Relaxed structures: amorphous SiO2/HfO2 with an oxide layer of 50% Ca and 50% Li

Each slab has the added oxide between SiO2 below and HfO2 above. Learned potentials melted, quenched and relaxed it. DFT then relaxed only its middle, for up to 12 steps.

A slab (Ca4Hf24Li4O102Si24), relaxed in r2SCAN:
158
Lattice="10.5 0 0 0 10.5 0 0 0 28" pbc="T T F"
O 5.676 0.878 5.103
O 5.989 3.707 5.235
O 4.788 8.552 5.319
O 7.83 5.786 5.51
O 5.156 6.067 5.865
Si 5.198 10.013 5.922
Si 5.959 2.256 5.985
Si 6.423 5.077 6.011
O -0.001 6.681 5.958
O 2.629 6.923 5.997
Si 4.192 7.309 6.225
O 2.158 2.069 6.379
O 1.403 4.589 6.374
Si 8.938 6.659 6.365
O 8.448 8.192 6.358
O 8.978 0.225 6.593
O 7.445 2.252 6.608
O 3.774 10.405 6.591
Si 1.363 6.176 6.698
O 10.113 2.678 6.901
O 6.44 9.789 6.943
O 4.737 2.256 7.085
Si 1.163 3.161 7.061
Si 3.377 1.341 7.175
Si 8.837 1.728 7.205
Si 8.029 9.513 7.151
O 6.666 4.734 7.605
O 4.245 7.67 7.822
O 8.926 6.031 7.876
O 1.363 6.406 8.325
O 6.693 7.176 8.446
O 1.645 3.34 8.617
Si 7.486 5.762 8.559
O 2.813 1.052 8.672
O 8.643 1.626 8.813
O 8.263 9.516 8.761
Si 5.213 7.354 9.063
O 0.351 0.116 9.194
Si 9.196 0.168 9.525
O 4.83 5.844 9.567
Li 4.986 1.727 9.819
Si 1.718 0.726 9.85
Si 1.569 6.381 9.919
O 7.344 5.224 10.086
O 5.082 8.566 10.059
Si 1.201 3.559 10.187
O 5.598 3.321 10.432
O 2.175 4.869 10.415
O 6.132 0.462 10.531
Si 5.745 4.887 10.553
O 0.09 6.619 10.595
O 1.47 2.074 10.733
O 2.598 7.23 10.798
O 10.322 4.082 10.896
O 2.371 10.239 10.962
O 9.03 0.314 11.073
Ca 7.511 2.141 11.103
Si 5.841 9.512 11.154
Li 1.475 8.507 11.595
Si 10.262 5.53 11.831
O 6.994 8.64 11.85
O 5.334 5.538 11.994
Hf 3.196 5.69 12.294
O 4.663 9.758 12.296
Si 3.175 10.306 12.428
O 8.967 5.744 12.714
O 1.087 5.667 12.786
O 3.15 3.849 12.911
O 3.128 1.248 13.117
Ca 8.431 9.905 13.072
O 7.688 1.51 13.246
Ca 6.924 6.784 13.194
O 2.292 9.171 13.206
O 5.371 2.755 13.611
Si 3.75 2.64 13.781
O 3.556 6.897 13.762
Si 6.553 1.89 14.327
Si 2.844 8.181 14.441
O 10.124 10.253 14.456
O 6.712 8.641 14.649
Li 9.325 1.962 14.692
O 5.732 0.586 14.858
Ca 0.106 5.672 14.993
O 3.997 9.078 15.135
O 1.521 7.726 15.226
Li 1.569 1.454 15.331
O 3.305 2.635 15.319
O 0.253 3.027 15.311
Si 5.532 9.555 15.304
O 7.377 2.647 15.479
O 9.188 7.435 15.588
Hf 0.057 9.117 15.907
O 6.171 6.519 16.426
Hf 7.53 7.974 16.61
O 1.554 10.274 16.61
O 1.987 4.725 16.922
O 5.912 9.452 16.888
O 9.141 4.717 16.976
O 8.891 9.634 16.988
Hf 0.308 3.389 17.219
O 5.518 4.002 17.199
Hf 3.6 3.232 17.301
Hf 7.489 3.241 17.41
O 9.326 2.117 17.739
O 4.143 1.396 17.84
O 1.788 2.225 17.939
Hf 5.653 5.836 18.231
O 3.9 6.807 18.238
O 0.422 6.985 18.172
O 6.973 1.552 18.296
Hf 2.137 0.305 18.436
O 7.607 7.057 18.407
Hf 5.522 0.119 18.569
Hf 8.877 0.343 18.585
Hf 2.166 5.94 18.561
Hf 9.282 5.932 18.627
O 3.649 4.362 19.017
O 7.371 4.526 19
O 0.278 10.102 19.026
O 0.307 4.512 19.07
O 3.745 9.693 19.059
O 7.291 9.679 19.123
O 2.046 0.444 20.681
O 5.545 0.448 20.682
O 9.038 0.449 20.682
O 2.047 5.694 20.68
O 5.544 5.697 20.68
O 9.038 5.698 20.681
O 2.05 3.168 20.872
O 5.551 3.171 20.878
O 9.05 3.173 20.878
O 2.051 8.419 20.873
O 5.551 8.422 20.878
O 9.049 8.423 20.878
Hf 0.3 4.285 21.164
Hf 3.8 4.286 21.165
Hf 7.299 4.288 21.167
Hf 0.301 9.535 21.165
Hf 3.801 9.536 21.166
Hf 7.299 9.539 21.169
Hf 2.05 1.699 22.265
Hf 5.55 1.7 22.267
Hf 9.049 1.702 22.267
Hf 2.051 6.948 22.263
Hf 5.551 6.949 22.266
Hf 9.049 6.952 22.266
O 0.297 0.406 22.634
O 3.801 0.406 22.637
O 7.295 0.409 22.642
O 0.297 5.656 22.633
O 3.8 5.655 22.636
O 7.295 5.658 22.639
O 0.303 2.847 22.691
O 3.798 2.848 22.692
O 7.301 2.851 22.693
O 0.303 8.097 22.69
O 3.8 8.097 22.692
O 7.301 8.1 22.694

A slab (Ca4Hf24Li4O102Si24), relaxed in r2SCAN:
158
Lattice="10.5 0 0 0 10.5 0 0 0 28" pbc="T T F"
O 1.223 1.496 5.331
O 0.797 4.043 5.323
O 8.543 4.627 5.299
O 10.306 6.548 5.322
O 3.434 2.932 5.615
O 5.775 4.204 5.56
O 0.224 9.252 5.659
Si 10.056 5 5.804
Si 1.808 2.898 5.94
Si 1.114 0.074 6.112
Si 7.151 4.893 6.123
O 6.842 6.506 6.156
O 2.092 7.518 6.152
Si 0.482 7.724 6.204
O 2.669 10.062 6.165
Si 4.738 3.371 6.518
O 4.549 8.046 6.462
Si 3.081 8.616 6.799
Si 5.918 7.465 7.093
O 5.706 2.26 7.288
O 10.038 4.964 7.435
O 0.391 0.531 7.48
O 1.788 3.089 7.577
O 7.397 4.171 7.57
O 6.677 8.809 7.574
O 8.363 1.619 7.665
O 4.088 4.281 7.714
O 0.072 7.45 7.779
Si 7.131 2.637 8.055
Si 9.507 0.617 8.288
Si 2.647 4.184 8.449
O 1.87 5.605 8.439
O 5.611 6.534 8.385
O 2.691 8.867 8.365
O 8.942 9.605 8.392
Si 0.286 5.98 8.46
Si 7.537 9.067 8.92
O 6.694 2.284 9.585
O 4.695 10.31 9.612
O 10.062 1.318 9.718
Si 3.203 9.698 9.655
O 2.084 0.348 9.778
O 7.508 7.704 9.813
O 10.165 5.754 9.904
Si 6.328 6.463 9.896
O 7.074 10.262 9.928
O 2.537 3.752 10.009
Si 5.777 0.98 10.287
O 6.941 5.124 10.448
O 4.303 1.943 10.646
Li 0.411 3.567 10.561
Si 0.798 0.719 10.674
O 5.122 6.985 10.875
O 2.996 8.638 10.91
Si 3.053 2.736 11.193
O 1.499 2.017 11.523
O 0.208 9.986 11.464
Ca 7.596 3.337 11.636
Si 10.09 5.872 11.563
Li 1.129 8.398 11.702
Ca 8.609 9.109 11.735
O 6.349 1.227 11.81
Si 4.163 7.863 11.8
O 1.181 6.221 11.902
O 9.827 4.322 11.992
O 9.218 7.062 12.101
O 5.017 9.063 12.427
O 3.334 3.586 12.55
O 3.41 6.973 12.929
Si 1.894 6.533 13.343
Hf 5.587 0.141 13.385
O 9.081 1.922 13.478
O 7.591 10.123 13.516
O 1.12 7.943 13.732
Ca 0.479 3.179 13.841
O 4.365 1.633 13.865
Si 3.913 3.196 14.075
O 9.928 9.936 14.19
Si 8.717 0.582 14.255
O 1.694 5.352 14.374
O 5.063 4.102 14.719
Si 0.723 9.139 14.746
Li 7.05 8.719 14.941
O 1.976 10.087 15.011
Li 3.026 1.081 15.097
O 2.63 3.048 15.069
O 5.528 9.786 15.118
O 8.222 0.717 15.789
O 0.259 3.3 16.264
O 0.289 8.633 16.263
Hf 1.867 4.669 16.446
O 7.18 3.315 16.545
O 7.076 6.092 16.502
O 0.35 5.941 16.599
Ca 8.969 4.649 16.733
Hf 5.658 4.675 16.659
O 3.726 5.583 16.673
O 3.711 0.632 16.794
O 3.665 8.518 16.78
O 7.281 8.868 16.807
O 0.299 0.562 16.967
Hf 5.311 9.679 17.081
Hf 2.052 9.838 17.145
Hf 9.105 9.866 17.095
O 2.192 3.181 17.943
Hf 0.346 2.199 18.07
O 5.3 3.194 18.1
Hf 7.307 2.168 18.183
Hf 3.723 7.016 18.189
Hf 0.249 7.075 18.226
Hf 7.276 7.228 18.193
Hf 3.761 1.971 18.289
O 9.071 3.072 18.405
O 9.144 8.348 18.391
O 5.636 0.648 18.536
O 1.851 8.347 18.456
O 5.468 8.257 18.498
O 8.667 0.56 18.586
O 1.984 5.796 18.637
O 5.528 5.793 18.594
O 2.047 0.678 18.726
O 8.953 5.89 18.665
O 3.736 1.748 20.302
O 7.241 1.749 20.302
O 0.23 1.752 20.307
O 0.239 7.004 20.316
O 3.746 7.003 20.307
O 7.24 7.001 20.311
O 0.237 4.478 20.505
O 3.74 4.475 20.493
O 7.239 4.474 20.502
O 0.235 9.723 20.508
O 3.736 9.723 20.501
O 7.239 9.721 20.503
Hf 1.986 0.34 20.79
Hf 5.488 0.337 20.784
Hf 8.986 0.341 20.791
Hf 1.99 5.594 20.791
Hf 5.49 5.592 20.79
Hf 8.987 5.593 20.797
Hf 0.236 3.005 21.892
Hf 3.738 3.005 21.884
Hf 7.237 3.001 21.888
Hf 0.237 8.257 21.901
Hf 3.739 8.254 21.894
Hf 7.237 8.253 21.898
O 1.986 1.713 22.258
O 5.489 1.709 22.254
O 8.983 1.71 22.265
O 1.991 4.154 22.313
O 5.485 4.151 22.314
O 8.985 4.152 22.322
O 1.996 6.962 22.266
O 5.489 6.959 22.267
O 8.987 6.961 22.273
O 1.987 9.405 22.322
O 5.487 9.403 22.317
O 8.985 9.404 22.326

A slab (Ca4Hf24Li4O102Si24), relaxed in r2SCAN:
158
Lattice="10.5 0 0 0 10.5 0 0 0 28" pbc="T T F"
O 5.078 5.465 5.224
O 4.267 8.167 5.17
O 4.216 2.88 5.299
O 3.462 0.288 5.413
O 9.48 2.924 5.61
O 1.594 2.156 5.692
O 6.843 3.628 5.663
Si 5.203 6.975 5.849
O 1.657 8.867 5.809
Si 5.261 3.991 5.924
Si 3.259 9.254 5.92
O 10.28 0.239 6.046
Si 3.172 1.799 5.97
O 6.788 7.422 5.952
O 8.656 5.58 6.133
Si 0.085 1.847 6.242
Si 8.335 3.964 6.237
O 9.494 8.159 6.181
Si 0.212 9.227 6.533
Si 8.275 7.118 6.613
O 4.516 6.729 7.289
O 4.916 3.97 7.536
O 3.715 9.208 7.491
O 3.427 1.845 7.58
O 0.013 2.103 7.843
O 8.313 3.641 7.818
O 8.092 7.309 8.234
O 0.502 9.185 8.151
Si 3.869 7.798 8.289
Si 4.4 2.756 8.509
Si 9.313 2.744 8.711
O 2.362 7.375 8.717
O 5.733 1.923 8.904
Li 2.197 1.466 9.311
Si 1.639 8.837 9.308
O 8.297 1.613 9.372
O 2.529 10.145 9.542
O 4.761 8.108 9.609
O 3.449 3.047 9.723
Li 4.384 10.11 9.692
Si 8.241 7.079 9.81
O 9.221 5.835 9.913
Si 6.826 1.551 10.039
O 10.012 3.421 9.973
O 6.392 0.018 10.487
O 6.788 6.742 10.452
O 8.859 8.391 10.555
O 1.226 8.359 10.798
Si 10.007 4.789 10.858
Si 5.373 7.34 10.955
Ca 3.052 4.526 11.229
O 0.983 5.217 11.17
O 6.641 2.44 11.389
O 4.414 6.299 11.657
O 5.59 8.569 12.034
Si 6.416 9.961 12.05
O 9.093 4.635 12.217
Si 8.98 8.582 12.176
Si 1.455 8.669 12.373
O 4.25 2.683 12.559
O 7.92 9.742 12.558
Si 5.814 2.198 12.804
O 8.547 7.172 12.807
O 10.395 8.986 12.834
Li 1.126 5.513 12.944
O 2.448 9.845 12.891
O 5.715 0.566 12.974
O 1.817 7.301 13.192
O 2.042 3.866 13.405
Si 8.819 5.696 13.424
Si 3.438 3.252 13.893
O 0.548 1.008 14.032
Ca 3.946 6.788 13.986
O 6.389 2.904 14.098
O 10.208 5.752 14.28
O 4.305 4.52 14.359
O 7.576 5.404 14.355
Hf 2.221 0.252 14.725
O 3.32 2.045 15.005
Hf 0.753 7.382 15.18
Si 10.088 0.901 15.343
Ca 0.752 3.917 15.358
Hf 6.143 4.516 15.36
O 1.821 8.991 15.407
O 9.315 9.997 15.46
O 9.383 2.348 15.57
O 2.111 6.122 15.723
O 5.123 6.279 15.857
O 0.833 0.923 16.47
O 10.131 7.511 16.806
O 5.542 1.109 16.918
O 2.418 3.808 17.025
O 4.906 3.98 17.029
O 7.426 4.129 17.011
O 7.49 7.721 17.078
O 3.105 0.15 17.154
Hf 3.62 5.731 17.15
Li 8.722 5.971 17.329
Hf 8.844 9.204 17.277
Hf 3.947 2.185 17.397
O 3.315 7.823 17.424
O 8.206 0.722 17.49
Hf 8.885 2.719 17.525
O 10.18 4.41 17.484
Si 3.616 9.297 17.969
Hf 1.161 0.565 18.541
O 5.144 9.37 18.507
O 10.396 9.569 18.504
Hf 6.488 0.699 18.588
Ca 1.118 7.622 18.571
O 10.436 2.185 18.746
Hf 1.233 3.904 18.653
Hf 6.215 4.195 18.729
O 5.071 5.953 18.67
Hf 6.407 7.54 18.688
O 2.49 2.209 19.04
O 5.122 2.393 19.027
O 2.271 5.661 18.962
O 7.63 2.542 19.145
O 7.619 9.303 19.122
O 7.614 5.854 19.153
O 2.509 9.463 19.182
O 1.235 0.599 20.797
O 6.484 0.596 20.798
O 1.235 4.096 20.799
O 6.482 4.098 20.799
O 1.234 7.598 20.797
O 6.485 7.593 20.797
O 3.762 0.598 20.998
O 9.014 0.595 20.997
O 3.762 4.1 20.997
O 9.012 4.092 20.998
O 3.763 7.598 20.996
O 9.013 7.595 20.995
Hf 2.652 2.349 21.282
Hf 7.901 2.343 21.283
Hf 2.651 5.849 21.282
Hf 7.902 5.844 21.282
Hf 2.652 9.347 21.282
Hf 7.903 9.346 21.282
Hf 5.237 0.596 22.385
Hf 10.491 0.593 22.385
Hf 5.237 4.098 22.386
Hf 10.488 4.092 22.385
Hf 5.24 7.596 22.384
Hf 10.487 7.594 22.384
O 1.286 2.345 22.755
O 4.092 2.35 22.81
O 6.532 2.345 22.754
O 9.345 2.343 22.81
O 1.286 5.848 22.756
O 4.095 5.85 22.809
O 6.536 5.849 22.757
O 9.345 5.844 22.807
O 1.286 9.345 22.755
O 4.094 9.346 22.809
O 6.535 9.349 22.754
O 9.345 9.344 22.809

A slab (Ca4Hf24Li4O102Si24), relaxed in r2SCAN:
158
Lattice="10.5 0 0 0 10.5 0 0 0 28" pbc="T T F"
O 6.141 0.869 5.312
O 4.824 8.987 5.433
O 6.362 3.542 5.539
O 5.346 5.989 5.491
O 8.602 1.873 5.599
O 3.577 0.885 5.933
Si 7.016 2.098 5.939
Si 4.957 0.007 6.04
O 0.947 1.643 6.073
O 10.083 3.88 6.062
O 9.335 6.486 6.123
Si 5.143 7.518 6.1
O 1.465 5.712 6.167
Si 9.977 2.309 6.408
Si 5.979 4.816 6.469
Si 10.425 5.354 6.619
O 6.708 7.78 6.581
O 1.809 9.721 6.725
Si 2.174 0.802 6.753
Si 7.979 6.825 6.999
O 3.753 7.246 6.963
O 7.331 5.355 7.188
Si 2.366 6.455 7.318
O 6.782 2.084 7.552
O 5.356 10.391 7.638
O 5.014 4.557 7.749
O 1.222 7.476 7.863
O 9.706 1.882 7.955
Si 1.21 9.049 8.073
O 10.347 5.186 8.234
O 2.41 1.189 8.349
O 8.545 7.534 8.318
O 10.334 9.829 8.348
Si 6.513 0.741 8.409
O 2.702 5.34 8.445
O 7.905 10.429 8.428
Si 9.359 0.531 8.789
Si 4.13 4.897 9.065
O 2.036 9.427 9.496
Si 2.503 0.5 9.803
Si 10.238 4.952 9.82
O 4.66 6.246 9.769
O 6.251 1.153 9.926
Si 8.347 7.1 9.889
O 4.001 3.746 10.191
O 8.762 5.55 10.157
O 9.471 0.953 10.34
O 10.434 3.421 10.302
O 6.862 7.27 10.432
O 3.94 0.386 10.491
O 0.788 5.922 10.572
O 1.519 1.278 10.818
O 9.266 8.104 10.784
Si 0.036 1.998 11.074
Si 5.612 6.473 11.084
Si 5.302 0.929 11.204
Li 1.171 8.644 11.161
O 5.972 4.908 11.522
Si 4.754 3.851 11.661
O 5.184 2.338 11.975
Li 3.595 8.477 12.023
Si 1.058 6.174 12.168
O 2.124 7.344 12.306
O 4.943 7.268 12.251
O 6.037 10.485 12.307
Si 9.489 8.154 12.415
O 10.231 1.909 12.616
O 0.04 9.364 12.588
O 1.271 4.679 12.758
O 3.84 4.328 12.892
O 10.16 6.737 12.871
Ca 8.598 0.415 13.086
O 3.602 10.144 13.091
O 8.214 8.465 13.353
Ca 1.505 0.499 13.639
Si 5.077 10.215 13.707
Si 2.447 4.189 13.764
O 2.274 2.691 14.313
Ca 4.166 6.987 14.4
O 5.557 8.863 14.432
O 5.45 0.906 14.758
O 9.649 0.112 14.946
O 2.551 5.331 14.892
Li 4.063 2.297 15.089
Hf 7.319 7.985 15.182
Ca 0.233 8.355 15.197
Li 0.719 2.721 15.45
O 6.149 6.439 15.452
O 2.001 9.74 15.46
O 8.877 6.944 15.788
O 7.4 9.558 16.494
O 0.519 4.144 16.648
O 4.168 4.148 16.749
O 0.826 6.728 16.739
O 3.865 6.742 16.747
Hf 9.219 0.33 16.843
Hf 5.859 0.436 16.798
O 0.673 1.38 16.824
O 3.947 1.494 16.776
O 7.577 1.69 16.764
O 7.6 4.608 16.99
Hf 2.345 5.299 16.992
Hf 2.462 0.091 17.143
Hf 9.456 5.46 17.112
Hf 5.716 5.404 17.181
O 10.174 9.196 17.375
O 4.534 9.524 17.362
Hf 0.578 2.719 18.385
Hf 4.074 2.771 18.391
Hf 7.617 2.92 18.401
Hf 0.615 7.833 18.432
Hf 3.992 7.886 18.386
O 2.253 9.077 18.434
O 2.312 3.871 18.473
O 5.811 3.874 18.649
O 9.403 3.879 18.586
O 5.809 1.31 18.69
O 5.644 6.673 18.716
O 9.328 1.336 18.754
O 2.349 6.536 18.816
O 9.533 6.554 18.756
O 2.342 1.371 18.858
O 0.581 2.506 20.485
O 4.075 2.508 20.483
O 7.583 2.505 20.482
O 0.58 7.755 20.48
O 4.075 7.757 20.48
O 7.583 7.755 20.477
O 0.586 5.227 20.676
O 4.083 5.231 20.675
O 7.585 5.229 20.67
O 0.584 10.479 20.675
O 4.083 10.482 20.674
O 7.584 10.48 20.676
Hf 2.333 1.1 20.968
Hf 5.834 1.097 20.966
Hf 9.335 1.097 20.968
Hf 2.333 6.348 20.966
Hf 5.835 6.347 20.961
Hf 9.336 6.346 20.963
Hf 0.584 3.762 22.069
Hf 4.083 3.765 22.066
Hf 7.585 3.763 22.063
Hf 0.583 9.01 22.065
Hf 4.082 9.014 22.064
Hf 7.584 9.01 22.063
O 2.332 2.472 22.439
O 5.832 2.473 22.434
O 9.334 2.47 22.438
O 2.331 7.722 22.436
O 5.833 7.721 22.429
O 9.333 7.718 22.432
O 2.336 4.914 22.496
O 5.836 4.913 22.49
O 9.333 4.912 22.492
O 2.334 10.163 22.494
O 5.833 10.161 22.493
O 9.334 10.16 22.494

A slab (Ca4Hf24Li4O102Si24), relaxed in r2SCAN:
158
Lattice="10.5 0 0 0 10.5 0 0 0 28" pbc="T T F"
O 1.266 4.502 5.372
O 9.204 5.132 5.549
O 0.423 7.21 5.481
O 2.024 1.841 5.698
O 6.231 4.824 5.737
O 7.524 7.031 5.806
O 1.295 9.807 5.766
Si 0.225 5.643 5.937
O 9.134 9.117 5.92
O 6.347 9.361 5.887
O 3.734 3.728 6.081
Si 7.704 5.474 6.144
Si 2.143 3.384 6.201
Si 0.193 8.676 6.206
O 3.873 10.435 6.289
Si 2.305 0.413 6.431
Si 7.675 8.526 6.367
Si 4.957 4.532 6.766
Si 5.14 9.681 6.963
O 4.251 5.845 7.404
O 0.579 5.734 7.531
O 1.551 3.405 7.743
O 7.866 5.01 7.692
O 4.654 8.32 7.702
O 0.396 8.59 7.797
O 2.048 0.667 8.015
O 5.615 3.677 7.983
O 7.579 8.41 7.993
O 5.914 10.472 8.164
O 7.849 2.363 8.432
Si 7.139 3.821 8.512
Si 4.088 7.032 8.492
O 10.082 0.901 8.557
Si 1.022 4.642 8.655
O 2.556 7.418 8.842
Si 7.001 9.549 8.987
Li 9.19 5.833 9.125
Si 1.189 8.236 9.145
Si 1.038 0.676 9.238
Si 8.768 1.402 9.361
O 10.191 4.097 9.49
O 8.02 0.035 9.698
O 2.091 4.894 9.79
O 4.786 6.501 9.827
O 1.28 9.689 9.935
O 7.161 4.378 10.015
O 0.232 7.252 9.999
O 1.271 1.973 10.191
O 6.184 8.855 10.188
Li 2.883 3.252 10.471
O 9.226 2.084 10.75
Si 0.072 3.022 10.789
O 8.602 6.362 10.869
Si 7.553 5.184 11.373
Si 4.821 6.424 11.447
Si 9.819 7.359 11.369
O 4.656 0.04 11.636
Li 1.601 5.241 11.738
Si 5.593 9.213 11.671
O 9.569 8.871 11.764
O 6.302 6.034 11.914
O 3.936 2.543 12.047
O 3.861 5.229 12.003
O 4.6 7.919 12.043
O 0.579 3.671 12.107
Li 0.935 9.651 12.254
O 2.099 0.594 12.547
O 8.047 4.205 12.494
O 0.16 6.533 12.501
Si 3.662 0.958 12.583
O 6.776 9.236 12.736
Si 4.061 3.916 13.039
Hf 8.696 9.578 13.69
O 5.472 3.829 13.835
O 2.143 8.63 13.883
O 2.816 3.871 14.023
Si 10.082 6.523 14.061
O 8.982 7.693 14.129
O 10.429 10.483 14.053
O 3.931 0.71 14.168
Hf 7.512 4.247 14.456
O 9.54 5.086 14.517
Ca 5.795 7.986 14.643
Hf 1.877 0.015 14.699
Ca 0.683 3.398 14.722
O 0.848 6.756 15.059
O 3.784 6.956 15.106
O 7.48 10.164 15.095
O 6.953 6.004 15.174
Si 2.307 7.715 15.293
Ca 4.093 2.565 15.478
O 8.172 2.707 15.456
O 1.976 1.698 16.021
O 2.12 9.146 16.213
Hf 7.489 1.021 16.619
O 5.768 2.14 16.703
O 2.234 6.902 16.919
O 5.681 7.684 16.861
O 0.852 4.129 17.017
O 9.209 7.732 16.989
Hf 0.172 6.082 17.128
Hf 4.216 6.064 17.05
O 3.672 4.115 17.2
Hf 7.487 6.484 17.163
O 9.253 0.487 17.306
O 8.895 5.136 17.367
O 6.015 5.063 17.648
Hf 2.067 2.66 17.869
O 6.989 9.975 17.92
Hf 5.545 3.166 18.38
Ca 9.316 3.217 18.39
Hf 2.192 8.472 18.405
Hf 9.112 9.331 18.368
O 3.826 9.582 18.353
Hf 5.578 8.795 18.638
O 0.521 9.403 18.61
O 7.318 2.203 18.701
O 0.57 1.96 18.824
O 3.86 2.092 18.784
O 0.619 6.776 18.83
O 3.982 7.006 18.793
O 7.358 7.502 18.889
O 2.163 0.088 20.419
O 5.67 0.085 20.424
O 9.16 0.087 20.422
O 2.168 5.342 20.419
O 5.672 5.334 20.422
O 9.168 5.337 20.419
O 2.169 2.612 20.621
O 5.669 2.609 20.628
O 9.166 2.613 20.623
O 2.167 7.864 20.605
O 5.665 7.858 20.613
O 9.164 7.862 20.609
Hf 0.415 1.498 20.908
Hf 3.916 1.498 20.915
Hf 7.417 1.495 20.916
Hf 0.415 6.747 20.897
Hf 3.914 6.745 20.903
Hf 7.416 6.743 20.903
Hf 2.169 4.084 22.005
Hf 5.67 4.08 22.009
Hf 9.17 4.083 22.007
Hf 2.165 9.328 21.998
Hf 5.667 9.326 22.003
Hf 9.165 9.326 22.001
O 0.411 0.117 22.373
O 3.911 0.116 22.377
O 7.414 0.114 22.383
O 0.42 2.932 22.436
O 3.918 2.932 22.441
O 7.42 2.93 22.444
O 0.417 5.373 22.37
O 3.916 5.371 22.375
O 7.42 5.37 22.377
O 0.416 8.177 22.425
O 3.913 8.176 22.429
O 7.415 8.174 22.429

A slab (Ca4Hf24Li4O102Si24), relaxed in r2SCAN:
158
Lattice="10.5 0 0 0 10.5 0 0 0 28" pbc="T T F"
O 4.432 2.27 5.162
O 1.666 3.479 5.279
O 6.175 0.134 5.448
O 9.395 3.806 5.506
O 7.003 2.709 5.58
O 8.606 9.774 5.831
Si 5.783 1.675 5.889
Si 3.135 2.977 5.895
O 7.207 5.324 6.122
O 6.801 7.912 6.104
Si 0.353 3.848 6.231
Si 7.929 3.869 6.233
O 0.163 8.031 6.154
Si 7.053 9.508 6.274
O 0.58 0.2 6.388
O 3.737 4.37 6.46
O 2.503 6.864 6.607
Si 10.016 9.482 6.571
O 0.433 5.36 6.847
O 2.725 1.775 6.901
Si 6.63 6.561 7.009
Si 0.928 6.899 7.06
Si 3.577 5.791 7.206
O 5.041 6.431 7.298
Si 1.262 1.297 7.391
O 0.365 2.667 7.377
O 5.627 1.62 7.524
O 8.175 3.65 7.819
O 6.676 9.743 7.847
O 9.646 9.429 8.139
O 7.392 6.573 8.454
Si 6.426 0.661 8.582
O 2.892 5.455 8.638
O 0.65 7.372 8.616
O 1.536 0.612 8.819
O 7.923 1.244 8.844
Si 7.77 2.871 9.204
Si 10.189 8.466 9.309
Li 0.079 4.156 9.558
O 6.37 3.21 9.814
O 5.773 0.18 9.969
Si 7.611 6.974 10.001
O 9.053 7.704 10.129
O 8.967 3.42 10.246
Si 1.571 0.065 10.306
Si 2.755 5.732 10.275
O 0.475 9.357 10.416
O 6.499 8.042 10.538
O 1.105 5.571 10.628
O 3.405 7.09 10.631
O 3.033 9.991 10.612
O 7.672 5.623 10.864
Si 6.495 9.669 11.036
O 1.128 1.185 11.391
Li 5.736 3.769 11.436
O 3.362 4.566 11.414
Si 8.387 4.305 11.548
O 7.89 10.047 11.599
Si 0.436 5.909 12.133
O 5.251 9.573 12.127
Si 3.689 9.989 12.093
Ca 4.899 7.235 12.187
O 9.753 4.805 12.267
O 7.438 3.455 12.51
Ca 9.752 9.465 12.556
O 3.368 0.95 12.688
O 10.462 7.303 12.704
Si 1.814 1.424 12.884
Si 2.821 4.378 12.99
O 2.975 8.796 12.953
O 6.232 5.901 13.134
O 1.978 2.993 13.222
O 1.636 5.501 13.207
O 0.989 0.491 13.888
O 9.381 2.147 14.111
O 3.913 4.559 14.149
O 6.106 1.183 14.33
Hf 7.499 2.599 14.416
Si 3.405 8.626 14.543
O 4.628 7.585 14.581
O 9.047 9.582 14.646
Hf 5.739 5.752 14.924
O 3.972 10.091 14.916
Ca 0.428 6.62 15.056
O 6.711 4.088 15.337
Si 5.261 0.406 15.449
Hf 10.095 0.875 15.404
O 2.162 8.169 15.447
O 7.158 7.053 16.112
Hf 7.998 8.954 16.201
O 6.259 9.857 16.218
Ca 3.099 3.787 16.26
O 8.305 1.868 16.437
O 4.591 1.456 16.511
O 1.029 1.698 16.544
O 1.729 5.765 16.64
Li 5.391 8.002 16.646
O 9.631 5.657 16.748
O 4.476 5.928 16.765
O 9.637 10.012 16.979
Hf 2.642 7.569 17.427
O 4.138 8.701 17.792
Hf 8.081 6.135 17.944
O 7.311 4.248 18.102
O 8.305 8.275 18.123
O 4.572 3.422 18.184
O 2 3.696 18.242
Hf 0.58 5.151 18.205
O 1.018 8.404 18.174
Hf 8.157 2.514 18.306
Hf 4.651 1.549 18.45
Hf 1.062 2.015 18.47
O 9.981 3.418 18.515
Hf 4.732 5.321 18.634
Hf 9.906 9.301 18.779
O 9.852 0.904 19.114
O 2.805 1.12 19.113
O 6.532 1.343 19.052
O 2.949 6.271 19.07
O 6.268 6.498 19.094
O 9.749 6.345 19.182
Li 4.878 8.671 19.44
O 1.113 4.911 20.769
O 4.612 4.913 20.767
O 8.121 4.912 20.769
O 1.114 10.161 20.768
O 4.615 10.165 20.768
O 8.121 10.161 20.769
O 1.113 2.189 20.965
O 4.61 2.192 20.961
O 8.111 2.189 20.966
O 1.11 7.439 20.968
O 4.61 7.441 20.965
O 8.107 7.438 20.967
Hf 2.861 1.077 21.252
Hf 6.36 1.079 21.253
Hf 9.862 1.076 21.252
Hf 2.859 6.328 21.254
Hf 6.358 6.328 21.255
Hf 9.859 6.326 21.255
Hf 1.113 3.662 22.353
Hf 4.611 3.663 22.352
Hf 8.114 3.663 22.353
Hf 1.111 8.913 22.354
Hf 4.611 8.914 22.353
Hf 8.111 8.912 22.354
O 2.861 4.959 22.726
O 6.362 4.957 22.724
O 9.863 4.957 22.728
O 2.86 10.208 22.725
O 6.362 10.208 22.723
O 9.863 10.206 22.726
O 2.863 2.517 22.778
O 6.359 2.518 22.777
O 9.862 2.516 22.776
O 2.861 7.768 22.779
O 6.356 7.766 22.781
O 9.858 7.766 22.778
